Relaxed structures from a DFT study of Al on Cu's site paired with one Cu vacancy in Cu3Al (Pmmn)

They can include metastable forms and reference structures, such as a clean host or a free molecule. Learned potentials proposed many of the starting structures, and made any amorphous part.

A periodic cell (32 Al and 96 Cu atoms), relaxed in r2SCAN:
128
Lattice="8.3747 0 8.9542 8.3747 0 -8.9542 8.3747 10.2772 0" pbc="T T T"
Al 10.468 2.569 -7.452
Al 14.656 7.708 -7.452
Al 8.375 0 -5.979
Cu 8.375 2.569 -5.967
Cu 12.562 2.569 -5.967
Al 12.562 5.139 -5.979
Cu 12.562 7.708 -5.967
Cu 16.749 7.708 -5.967
Cu 6.281 1.279 -5.21
Cu 10.468 1.279 -5.21
Cu 10.468 3.859 -5.21
Cu 14.656 3.859 -5.21
Cu 10.468 6.418 -5.21
Cu 14.656 6.418 -5.21
Cu 14.656 8.998 -5.21
Cu 18.843 8.998 -5.21
Cu 8.375 1.29 -3.744
Cu 12.562 1.29 -3.744
Cu 8.375 3.849 -3.744
Cu 12.562 3.849 -3.744
Cu 12.562 6.428 -3.744
Cu 16.749 6.428 -3.744
Cu 12.562 8.987 -3.744
Cu 16.749 8.987 -3.744
Cu 6.281 0 -2.987
Cu 10.468 0 -2.987
Al 6.281 2.569 -2.975
Al 10.468 2.569 -2.975
Al 14.656 2.569 -2.975
Cu 10.468 5.139 -2.987
Cu 14.656 5.139 -2.987
Al 10.468 7.708 -2.975
Al 14.656 7.708 -2.975
Al 18.843 7.708 -2.975
Al 4.187 0 -1.502
Al 8.375 0 -1.502
Al 12.562 0 -1.502
Cu 4.187 2.569 -1.49
Cu 8.375 2.569 -1.49
Cu 12.562 2.569 -1.49
Cu 16.749 2.569 -1.49
Al 8.375 5.139 -1.502
Al 12.562 5.139 -1.502
Al 16.749 5.139 -1.502
Cu 8.375 7.708 -1.49
Cu 12.562 7.708 -1.49
Cu 16.749 7.708 -1.49
Cu 20.937 7.708 -1.49
Cu 2.094 1.279 -0.733
Cu 6.281 1.279 -0.733
Cu 10.468 1.279 -0.733
Cu 14.656 1.279 -0.733
Cu 6.281 3.859 -0.733
Cu 10.468 3.859 -0.733
Cu 14.656 3.859 -0.733
Cu 18.843 3.859 -0.733
Cu 6.281 6.418 -0.733
Cu 10.468 6.418 -0.733
Cu 14.656 6.418 -0.733
Cu 18.843 6.418 -0.733
Cu 10.468 8.998 -0.733
Cu 14.656 8.998 -0.733
Cu 18.843 8.998 -0.733
Cu 23.03 8.998 -0.733
Cu 4.187 1.29 0.733
Cu 8.375 1.29 0.733
Cu 12.562 1.29 0.733
Cu 16.749 1.29 0.733
Cu 4.187 3.849 0.733
Cu 8.375 3.849 0.733
Cu 12.562 3.849 0.733
Cu 16.749 3.849 0.733
Cu 8.375 6.428 0.733
Cu 12.562 6.428 0.733
Cu 16.749 6.428 0.733
Cu 20.937 6.428 0.733
Cu 8.375 8.987 0.733
Cu 12.562 8.987 0.733
Cu 16.749 8.987 0.733
Cu 20.937 8.987 0.733
Cu 2.094 0 1.49
Cu 6.281 0 1.49
Cu 10.468 0 1.49
Cu 14.656 0 1.49
Al 6.281 2.569 1.502
Al 10.468 2.569 1.502
Al 14.656 2.569 1.502
Cu 6.281 5.139 1.49
Cu 10.468 5.139 1.49
Cu 14.656 5.139 1.49
Cu 18.843 5.139 1.49
Al 10.468 7.708 1.502
Al 14.656 7.708 1.502
Al 18.843 7.708 1.502
Al 4.187 0 2.975
Al 8.375 0 2.975
Al 12.562 0 2.975
Cu 8.375 2.569 2.987
Cu 12.562 2.569 2.987
Al 8.375 5.139 2.975
Al 12.562 5.139 2.975
Al 16.749 5.139 2.975
Cu 12.562 7.708 2.987
Cu 16.749 7.708 2.987
Cu 6.281 1.279 3.744
Cu 10.468 1.279 3.744
Cu 10.468 3.859 3.744
Cu 14.656 3.859 3.744
Cu 10.468 6.418 3.744
Cu 14.656 6.418 3.744
Cu 14.656 8.998 3.744
Cu 18.843 8.998 3.744
Cu 8.375 1.29 5.21
Cu 12.562 1.29 5.21
Cu 8.375 3.849 5.21
Cu 12.562 3.849 5.21
Cu 12.562 6.428 5.21
Cu 16.749 6.428 5.21
Cu 12.562 8.987 5.21
Cu 16.749 8.987 5.21
Cu 6.281 0 5.967
Cu 10.468 0 5.967
Al 10.468 2.569 5.979
Cu 10.468 5.139 5.967
Cu 14.656 5.139 5.967
Al 14.656 7.708 5.979
Al 8.375 0 7.453
Al 12.562 5.139 7.453

A periodic cell (33 Al and 94 Cu atoms), relaxed in r2SCAN:
127
Lattice="8.3747 0 8.9542 8.3747 0 -8.9542 8.3747 10.2772 0" pbc="T T T"
Al 14.665 7.707 -7.455
Al 10.62 2.614 -7.351
Cu 8.39 2.549 -5.991
Al 12.559 5.043 -5.994
Cu 12.564 7.683 -5.978
Cu 16.749 7.692 -5.957
Al 16.744 10.228 -5.898
Cu 6.281 1.284 -5.21
Cu 10.467 1.288 -5.179
Cu 10.461 3.866 -5.173
Cu 14.655 3.852 -5.195
Cu 10.476 6.411 -5.214
Cu 14.645 6.404 -5.211
Cu 14.647 8.984 -5.211
Cu 18.859 9.003 -5.206
Cu 12.562 3.833 -3.751
Cu 12.559 6.403 -3.754
Cu 12.562 8.964 -3.757
Cu 8.366 1.294 -3.734
Cu 12.559 1.305 -3.75
Cu 8.365 3.849 -3.74
Cu 16.744 6.411 -3.736
Cu 16.754 8.965 -3.72
Cu 10.47 0 -2.98
Al 6.276 2.57 -2.978
Al 10.471 2.57 -2.969
Al 14.654 2.567 -2.978
Cu 10.47 5.138 -2.978
Cu 14.654 5.132 -2.982
Al 10.464 7.708 -2.976
Al 14.653 7.701 -2.975
Al 18.846 7.704 -2.973
Cu 14.654 10.27 -2.995
Al 8.373 0 -1.5
Al 12.565 0 -1.491
Cu 16.753 2.546 -1.514
Cu 4.186 2.57 -1.511
Cu 8.374 2.57 -1.491
Cu 12.567 2.569 -1.486
Al 8.373 5.139 -1.497
Al 12.565 5.139 -1.491
Al 16.752 5.119 -1.489
Cu 8.375 7.698 -1.481
Cu 12.558 7.703 -1.496
Cu 16.75 7.698 -1.483
Cu 20.941 7.716 -1.494
Al 12.562 10.266 -1.53
Cu 2.095 1.276 -0.736
Cu 6.279 1.284 -0.737
Cu 10.474 1.28 -0.733
Cu 14.665 1.276 -0.728
Cu 18.847 3.846 -0.728
Cu 6.284 3.854 -0.738
Cu 10.469 3.859 -0.735
Cu 14.653 3.856 -0.732
Cu 6.275 6.411 -0.728
Cu 10.467 6.421 -0.73
Cu 14.657 6.42 -0.737
Cu 18.85 6.408 -0.731
Cu 10.47 9.006 -0.729
Cu 14.648 9.004 -0.732
Cu 18.844 8.994 -0.734
Cu 23.039 8.997 -0.732
Cu 4.19 1.288 0.69
Cu 8.37 1.296 0.726
Cu 12.565 1.291 0.739
Al 16.77 1.307 0.699
Cu 8.369 3.844 0.732
Cu 16.759 3.829 0.745
Cu 4.207 3.867 0.683
Cu 12.546 3.863 0.734
Cu 8.367 6.425 0.745
Cu 12.558 6.444 0.732
Cu 16.758 6.419 0.737
Cu 20.941 6.428 0.733
Cu 8.385 9.01 0.741
Cu 12.554 9 0.733
Cu 16.742 8.993 0.732
Cu 20.946 8.984 0.733
Cu 2.096 0.049 1.524
Cu 6.261 0.027 1.499
Cu 14.672 0.018 1.501
Al 6.231 2.571 1.54
Al 10.461 2.57 1.499
Al 14.592 2.62 1.531
Cu 6.271 5.117 1.505
Cu 10.467 5.148 1.488
Cu 18.859 5.124 1.502
Cu 14.654 5.158 1.482
Al 10.46 7.723 1.501
Al 14.657 7.72 1.49
Al 18.842 7.701 1.492
Cu 18.852 10.272 1.481
Al 4.185 0.09 2.966
Cu 8.361 2.568 2.977
Cu 12.544 2.572 2.998
Al 8.379 5.133 2.978
Al 12.564 5.146 2.973
Al 16.744 5.133 2.973
Cu 12.561 7.731 2.977
Cu 16.749 7.702 2.975
Al 16.753 10.276 2.957
Al 20.94 10.269 2.975
Cu 10.466 1.276 3.731
Cu 10.463 3.862 3.738
Cu 14.657 3.867 3.749
Cu 10.472 6.425 3.74
Cu 14.655 6.429 3.736
Cu 14.643 9.007 3.733
Cu 18.848 8.986 3.729
Cu 6.277 1.287 3.753
Cu 8.382 1.286 5.184
Cu 12.564 1.285 5.2
Cu 8.382 3.842 5.213
Cu 12.559 3.854 5.202
Cu 12.564 6.445 5.199
Cu 16.754 6.422 5.207
Cu 12.562 9.006 5.201
Cu 16.744 8.971 5.169
Cu 18.857 10.27 5.944
Cu 6.267 0.002 5.958
Al 10.472 2.567 5.969
Cu 10.47 5.14 5.961
Cu 14.653 5.145 5.961
Al 14.66 7.711 5.979
Al 16.752 10.227 7.346
Al 12.56 5.149 7.425

A periodic cell (33 Al and 94 Cu atoms), relaxed in r2SCAN:
127
Lattice="8.3747 0 8.9542 8.3747 0 -8.9542 8.3747 10.2772 0" pbc="T T T"
Al 10.538 2.619 -7.422
Al 14.659 7.707 -7.426
Cu 8.374 2.551 -5.989
Cu 12.582 2.568 -5.956
Al 12.558 5.136 -5.979
Cu 12.565 7.703 -5.961
Cu 16.747 7.686 -5.948
Al 16.744 10.227 -5.894
Cu 6.279 1.289 -5.191
Cu 10.461 1.285 -5.209
Cu 14.659 3.838 -5.202
Cu 10.473 3.864 -5.196
Cu 10.462 6.421 -5.212
Cu 14.653 6.399 -5.197
Cu 14.647 8.99 -5.193
Cu 18.842 8.993 -5.211
Cu 12.56 1.281 -3.759
Cu 8.375 1.297 -3.734
Cu 12.573 3.84 -3.739
Cu 8.373 3.855 -3.744
Cu 12.56 6.42 -3.739
Cu 16.747 6.406 -3.728
Cu 12.558 8.984 -3.737
Cu 16.75 8.964 -3.713
Cu 6.28 -0.001 -2.984
Cu 10.479 -0.001 -2.989
Al 14.655 2.472 -2.968
Al 6.278 2.58 -2.97
Al 10.466 2.57 -2.973
Cu 10.468 5.139 -2.985
Cu 14.655 5.112 -2.978
Al 10.47 7.708 -2.975
Al 14.649 7.696 -2.971
Al 18.843 7.705 -2.974
Al 4.177 -0.001 -1.504
Al 8.38 0 -1.501
Cu 12.578 2.544 -1.506
Cu 16.733 2.515 -1.53
Cu 4.187 2.576 -1.487
Cu 8.372 2.577 -1.488
Al 8.377 5.15 -1.499
Al 12.56 5.133 -1.501
Al 16.751 5.11 -1.491
Cu 8.358 7.726 -1.5
Cu 12.557 7.706 -1.485
Cu 16.746 7.694 -1.482
Cu 20.955 7.737 -1.505
Al 20.987 10.276 -1.547
Cu 2.084 1.27 -0.735
Cu 6.277 1.281 -0.742
Cu 10.476 1.274 -0.735
Cu 14.652 1.277 -0.691
Cu 14.652 3.849 -0.734
Cu 6.282 3.87 -0.735
Cu 10.475 3.854 -0.739
Cu 18.837 3.851 -0.737
Cu 6.279 6.426 -0.733
Cu 10.46 6.426 -0.736
Cu 14.653 6.408 -0.738
Cu 18.852 6.424 -0.743
Cu 10.447 9.011 -0.736
Cu 14.65 8.998 -0.744
Cu 18.852 9.005 -0.738
Cu 23.029 8.997 -0.692
Cu 4.186 1.291 0.732
Cu 8.372 1.29 0.725
Cu 12.563 1.287 0.735
Al 16.751 1.275 0.686
Cu 16.744 3.82 0.734
Cu 4.2 3.867 0.726
Cu 8.378 3.855 0.729
Cu 12.551 3.857 0.723
Cu 8.368 6.438 0.735
Cu 12.554 6.431 0.732
Cu 16.752 6.42 0.729
Cu 20.946 6.442 0.728
Cu 8.371 9 0.741
Cu 12.551 8.993 0.732
Cu 16.747 8.987 0.726
Cu 20.945 8.998 0.736
Cu 2.076 0.021 1.507
Cu 6.274 0 1.479
Cu 10.475 0.001 1.484
Cu 14.671 0.021 1.527
Al 6.281 2.57 1.486
Al 10.469 2.57 1.497
Cu 6.284 5.137 1.496
Cu 10.464 5.143 1.489
Cu 14.656 5.157 1.49
Cu 18.843 5.152 1.483
Al 10.46 7.715 1.501
Al 14.652 7.71 1.479
Al 18.846 7.711 1.49
Al 14.589 2.624 1.553
Al 4.186 0.001 2.977
Al 12.567 0.001 2.984
Cu 8.373 2.568 2.968
Cu 12.546 2.578 3.01
Al 8.376 5.133 2.98
Al 12.562 5.14 2.975
Al 16.752 5.13 2.971
Cu 12.562 7.712 2.981
Cu 16.748 7.701 2.965
Al 16.748 10.274 2.954
Cu 6.282 1.261 3.743
Cu 10.477 1.278 3.731
Cu 10.46 3.859 3.746
Cu 10.475 6.42 3.748
Cu 14.657 6.443 3.749
Cu 14.654 9.009 3.741
Cu 18.856 8.993 3.727
Cu 14.657 3.884 3.764
Cu 16.758 8.968 5.146
Cu 8.379 1.283 5.154
Cu 12.56 1.29 5.219
Cu 8.365 3.83 5.21
Cu 12.562 3.86 5.218
Cu 12.574 6.44 5.21
Cu 16.74 6.433 5.209
Cu 12.565 8.993 5.192
Al 10.473 2.568 5.974
Cu 10.467 5.137 5.967
Cu 14.655 5.164 5.977
Al 14.66 7.805 5.991
Cu 18.833 10.276 5.955
Al 16.656 10.232 7.284
Al 12.557 5.151 7.452

A periodic cell (33 Al and 94 Cu atoms), relaxed in r2SCAN:
127
Lattice="8.3747 0 8.9542 8.3747 0 -8.9542 8.3747 10.2772 0" pbc="T T T"
Al 10.543 2.609 -7.424
Al 14.708 7.715 -7.412
Cu 8.376 2.522 -6.006
Cu 12.582 2.573 -5.952
Al 12.556 5.14 -5.98
Cu 12.575 7.708 -5.967
Al 16.751 10.115 -5.923
Cu 6.29 1.272 -5.206
Cu 10.461 1.272 -5.206
Cu 10.467 3.857 -5.205
Cu 14.668 3.875 -5.213
Cu 10.469 6.418 -5.22
Cu 14.656 6.427 -5.193
Cu 14.644 8.989 -5.185
Cu 18.858 8.989 -5.185
Cu 8.376 1.27 -3.756
Cu 8.375 3.827 -3.76
Cu 12.556 1.287 -3.746
Cu 12.569 3.853 -3.743
Cu 12.553 6.426 -3.74
Cu 16.75 6.432 -3.741
Cu 12.554 8.985 -3.741
Cu 16.75 8.952 -3.722
Al 6.278 2.568 -2.974
Al 10.473 2.568 -2.974
Al 14.654 2.568 -2.982
Cu 10.467 5.133 -2.994
Cu 14.659 5.139 -2.983
Al 10.464 7.708 -2.983
Al 14.653 7.704 -2.972
Al 18.848 7.704 -2.972
Cu 14.658 10.274 -2.981
Cu 18.842 10.274 -2.981
Al 8.376 0.001 -1.489
Cu 4.186 2.57 -1.49
Cu 8.375 2.564 -1.498
Cu 12.565 2.57 -1.489
Cu 16.75 2.552 -1.519
Al 8.376 5.13 -1.523
Al 12.563 5.141 -1.503
Al 16.75 5.122 -1.479
Cu 8.376 7.696 -1.503
Cu 12.558 7.71 -1.491
Cu 16.75 7.7 -1.48
Cu 20.943 7.71 -1.49
Al 12.56 10.276 -1.504
Al 20.94 10.276 -1.503
Cu 2.085 1.266 -0.729
Cu 6.276 1.284 -0.733
Cu 10.475 1.284 -0.732
Cu 14.666 1.266 -0.727
Cu 6.288 3.866 -0.731
Cu 10.463 3.866 -0.731
Cu 14.652 3.852 -0.731
Cu 18.849 3.851 -0.732
Cu 6.282 6.422 -0.735
Cu 10.469 6.422 -0.735
Cu 14.657 6.417 -0.738
Cu 18.844 6.417 -0.738
Cu 10.465 8.993 -0.738
Cu 14.655 8.998 -0.737
Cu 18.845 8.998 -0.737
Cu 23.035 8.993 -0.738
Cu 4.18 1.286 0.735
Cu 8.376 1.3 0.726
Cu 12.571 1.287 0.735
Al 16.75 1.281 0.694
Cu 16.75 3.825 0.739
Cu 4.213 3.87 0.731
Cu 8.375 3.859 0.732
Cu 12.539 3.87 0.731
Cu 8.376 6.432 0.704
Cu 12.554 6.441 0.732
Cu 16.75 6.427 0.739
Cu 20.946 6.441 0.732
Cu 8.376 8.996 0.689
Cu 12.549 8.987 0.733
Cu 16.75 8.989 0.735
Cu 20.951 8.987 0.733
Cu 6.279 0.007 1.48
Cu 10.472 0.007 1.481
Al 6.28 2.58 1.497
Al 10.47 2.581 1.497
Al 14.583 2.609 1.53
Cu 14.66 5.146 1.482
Cu 18.841 5.146 1.482
Cu 6.3 5.17 1.505
Cu 10.451 5.171 1.504
Al 10.419 7.716 1.542
Al 14.649 7.711 1.491
Al 18.851 7.711 1.491
Cu 10.439 10.271 1.52
Cu 23.063 10.27 1.519
Al 4.191 0.001 2.976
Al 8.375 0.006 2.957
Al 12.56 0 2.976
Cu 8.375 2.594 2.969
Cu 12.544 2.573 3.002
Al 12.569 5.14 2.974
Al 16.75 5.123 2.969
Al 8.375 5.227 2.965
Cu 12.551 7.707 2.987
Cu 16.75 7.701 2.972
Cu 6.284 1.286 3.731
Cu 10.467 1.286 3.731
Cu 10.457 3.875 3.741
Cu 14.659 3.856 3.749
Cu 14.656 6.418 3.734
Cu 14.652 8.995 3.727
Cu 18.848 8.995 3.726
Cu 10.469 6.428 3.761
Cu 8.375 1.305 5.171
Cu 12.57 1.287 5.208
Cu 8.375 3.865 5.2
Cu 12.556 3.853 5.21
Cu 12.573 6.426 5.214
Cu 16.75 6.418 5.199
Cu 12.572 8.985 5.214
Cu 16.75 8.971 5.162
Cu 6.273 0.004 5.944
Cu 10.479 0.003 5.944
Al 10.472 2.568 5.972
Cu 10.467 5.139 5.971
Cu 14.659 5.133 5.96
Al 14.662 7.708 5.972
Al 16.75 10.235 7.325
Al 12.563 5.141 7.451

A periodic cell (33 Al and 94 Cu atoms), relaxed in r2SCAN:
127
Lattice="8.3747 0 8.9542 8.3747 0 -8.9542 8.3747 10.2772 0" pbc="T T T"
Al 10.538 2.618 -7.423
Al 14.661 7.715 -7.449
Cu 8.375 2.544 -6
Cu 12.58 2.572 -5.951
Al 12.558 5.14 -5.979
Cu 12.562 7.709 -5.969
Cu 16.749 7.694 -5.952
Al 16.749 10.233 -5.888
Cu 6.275 1.291 -5.201
Cu 10.474 1.291 -5.201
Cu 10.463 3.875 -5.194
Cu 14.655 3.858 -5.209
Cu 10.465 6.427 -5.216
Cu 14.655 6.418 -5.209
Cu 14.649 8.994 -5.205
Cu 18.849 8.995 -5.205
Cu 8.374 1.308 -3.742
Cu 12.568 1.284 -3.738
Cu 8.374 3.858 -3.746
Cu 12.555 3.858 -3.736
Cu 12.553 6.433 -3.745
Cu 16.749 6.414 -3.727
Cu 12.555 8.978 -3.744
Cu 16.749 8.966 -3.713
Cu 6.284 0.006 -2.991
Cu 10.465 0.006 -2.991
Al 6.275 2.582 -2.974
Al 10.473 2.582 -2.974
Al 14.652 2.557 -2.981
Cu 14.659 5.131 -2.99
Cu 10.453 5.168 -2.97
Al 14.645 7.705 -2.975
Al 18.853 7.705 -2.975
Al 10.413 7.711 -2.932
Al 8.374 0.009 -1.504
Cu 16.749 2.514 -1.522
Cu 4.184 2.571 -1.49
Cu 8.374 2.595 -1.499
Cu 12.564 2.571 -1.49
Al 12.568 5.142 -1.504
Al 16.749 5.111 -1.492
Al 8.374 5.234 -1.512
Cu 12.545 7.71 -1.489
Cu 16.749 7.699 -1.489
Cu 20.953 7.71 -1.488
Al 12.566 10.276 -1.505
Al 20.932 10.276 -1.505
Cu 2.083 1.261 -0.735
Cu 6.279 1.289 -0.739
Cu 10.469 1.289 -0.739
Cu 14.666 1.261 -0.734
Cu 14.655 3.848 -0.738
Cu 18.843 3.848 -0.739
Cu 6.291 3.872 -0.736
Cu 10.457 3.872 -0.736
Cu 6.278 6.424 -0.714
Cu 10.47 6.424 -0.714
Cu 14.653 6.417 -0.745
Cu 18.845 6.418 -0.745
Cu 10.469 8.989 -0.71
Cu 14.65 9 -0.744
Cu 18.847 9 -0.744
Cu 23.029 8.99 -0.71
Cu 4.18 1.29 0.73
Cu 8.374 1.309 0.716
Cu 12.569 1.291 0.73
Al 16.749 1.267 0.679
Cu 16.749 3.816 0.731
Cu 4.207 3.866 0.725
Cu 8.374 3.875 0.724
Cu 12.541 3.865 0.725
Cu 8.374 6.449 0.731
Cu 12.565 6.435 0.738
Cu 16.749 6.424 0.721
Cu 20.933 6.435 0.738
Cu 8.374 8.985 0.738
Cu 12.562 8.994 0.739
Cu 16.749 8.992 0.715
Cu 20.936 8.994 0.739
Cu 2.077 0.021 1.513
Cu 6.277 0.007 1.476
Cu 10.472 0.007 1.476
Cu 14.672 0.021 1.512
Al 6.279 2.572 1.499
Al 10.469 2.572 1.499
Al 14.586 2.618 1.531
Cu 6.286 5.146 1.496
Cu 10.462 5.146 1.496
Cu 14.659 5.148 1.476
Cu 18.839 5.148 1.476
Al 10.462 7.715 1.506
Al 14.656 7.712 1.486
Al 18.842 7.712 1.486
Al 8.374 0.007 2.933
Al 16.749 5.124 2.948
Al 4.187 0.001 2.979
Al 12.562 0.001 2.979
Cu 8.374 2.574 2.974
Cu 12.543 2.572 3.003
Al 8.374 5.135 2.993
Al 12.565 5.14 2.975
Cu 12.561 7.709 2.986
Cu 16.749 7.701 2.952
Cu 6.287 1.27 3.744
Cu 10.461 1.27 3.744
Cu 10.468 3.858 3.745
Cu 10.468 6.418 3.745
Cu 14.658 6.427 3.739
Cu 14.651 8.991 3.73
Cu 18.846 8.99 3.73
Cu 14.66 3.876 3.76
Cu 16.748 8.969 5.123
Cu 8.374 1.272 5.191
Cu 12.555 1.284 5.216
Cu 8.374 3.828 5.21
Cu 12.568 3.858 5.218
Cu 12.57 6.434 5.209
Cu 16.748 6.425 5.172
Cu 12.568 8.978 5.21
Al 10.471 2.557 5.973
Cu 10.464 5.131 5.964
Cu 14.67 5.169 5.984
Al 14.71 7.711 6.022
Cu 14.661 10.248 5.971
Cu 18.837 10.248 5.97
Al 16.749 10.086 7.348
Al 12.555 5.142 7.45

A periodic cell (33 Al and 94 Cu atoms), relaxed in r2SCAN:
127
Lattice="8.3747 0 8.9542 8.3747 0 -8.9542 8.3747 10.2772 0" pbc="T T T"
Al 14.662 7.727 -7.452
Al 10.545 2.62 -7.423
Cu 8.36 2.578 -6.01
Al 12.555 5.14 -5.979
Cu 12.567 7.716 -5.966
Cu 16.746 7.699 -5.955
Cu 12.583 2.567 -5.949
Al 16.753 10.238 -5.899
Cu 6.28 1.298 -5.207
Cu 10.462 1.292 -5.208
Cu 10.462 3.874 -5.201
Cu 14.659 3.862 -5.218
Cu 10.462 6.416 -5.213
Cu 14.654 6.42 -5.217
Cu 14.649 9.006 -5.206
Cu 18.859 8.988 -5.211
Cu 8.369 1.304 -3.745
Cu 12.557 1.286 -3.745
Cu 8.374 3.854 -3.746
Cu 12.565 3.853 -3.742
Cu 12.56 6.429 -3.745
Cu 16.748 6.416 -3.734
Cu 12.558 8.989 -3.747
Cu 16.753 8.969 -3.721
Cu 10.468 0 -2.989
Al 10.468 2.572 -2.975
Al 14.656 2.568 -2.994
Cu 10.467 5.141 -2.985
Cu 14.656 5.138 -2.992
Al 10.463 7.71 -2.976
Al 14.65 7.705 -2.988
Al 18.85 7.704 -2.975
Cu 14.657 10.272 -2.983
Al 6.279 2.563 -2.946
Al 4.185 -0.001 -1.504
Al 8.377 -0.001 -1.5
Al 12.561 0.002 -1.505
Cu 16.748 2.546 -1.518
Cu 4.187 2.565 -1.482
Cu 8.373 2.565 -1.484
Cu 12.566 2.574 -1.498
Al 8.372 5.141 -1.493
Al 12.564 5.143 -1.507
Al 16.749 5.122 -1.495
Cu 8.371 7.704 -1.475
Cu 12.559 7.709 -1.494
Cu 16.747 7.697 -1.49
Cu 20.944 7.717 -1.482
Cu 2.082 1.277 -0.728
Cu 6.278 1.262 -0.723
Cu 10.478 1.283 -0.731
Cu 14.657 1.298 -0.727
Cu 6.284 3.857 -0.724
Cu 10.457 3.859 -0.742
Cu 14.653 3.875 -0.731
Cu 18.856 3.857 -0.739
Cu 6.279 6.422 -0.722
Cu 10.461 6.42 -0.738
Cu 14.654 6.401 -0.731
Cu 18.853 6.42 -0.743
Cu 10.468 8.999 -0.731
Cu 14.652 8.975 -0.728
Cu 18.842 8.997 -0.735
Cu 23.035 9.02 -0.724
Cu 4.187 1.284 0.737
Cu 8.374 1.282 0.731
Cu 12.58 1.309 0.735
Al 16.737 1.303 0.697
Cu 16.758 3.843 0.718
Cu 4.205 3.864 0.733
Cu 8.376 3.85 0.739
Cu 12.539 3.871 0.703
Cu 8.376 6.432 0.746
Cu 12.556 6.43 0.714
Cu 16.748 6.42 0.714
Cu 20.94 6.438 0.739
Cu 8.374 9.01 0.741
Cu 12.563 8.982 0.734
Cu 16.74 8.976 0.728
Cu 20.948 9.004 0.738
Cu 2.08 0.021 1.506
Cu 10.476 0.003 1.483
Cu 14.672 0.051 1.515
Al 6.282 2.562 1.501
Al 10.464 2.571 1.5
Al 14.596 2.747 1.54
Cu 6.285 5.145 1.494
Cu 10.476 5.143 1.489
Cu 18.832 5.154 1.484
Al 14.654 7.616 1.505
Al 10.458 7.715 1.502
Al 18.85 7.712 1.493
Cu 14.65 10.255 1.492
Al 12.614 5.138 2.93
Al 16.7 5.133 2.928
Al 12.562 0.013 2.979
Cu 8.373 2.564 2.98
Cu 12.562 2.601 2.984
Al 8.381 5.135 2.98
Cu 12.576 7.681 2.97
Cu 16.734 7.675 2.96
Al 12.558 10.269 2.979
Al 16.753 10.266 2.959
Cu 6.282 1.268 3.737
Cu 10.478 1.285 3.732
Cu 10.472 3.869 3.743
Cu 10.475 6.413 3.744
Cu 14.653 8.986 3.731
Cu 18.839 8.99 3.729
Cu 14.657 3.868 3.8
Cu 14.658 6.42 3.776
Cu 8.379 1.284 5.178
Cu 12.571 1.298 5.206
Cu 8.374 3.842 5.209
Cu 12.561 3.857 5.216
Cu 12.566 6.423 5.209
Cu 16.748 6.419 5.21
Cu 12.567 8.977 5.203
Cu 16.745 8.961 5.165
Cu 6.269 0.004 5.955
Cu 10.481 0.001 5.951
Al 10.471 2.569 5.972
Cu 10.47 5.138 5.967
Cu 14.655 5.141 5.988
Al 14.659 7.719 6.002
Al 16.751 10.227 7.345
Al 12.563 5.142 7.456
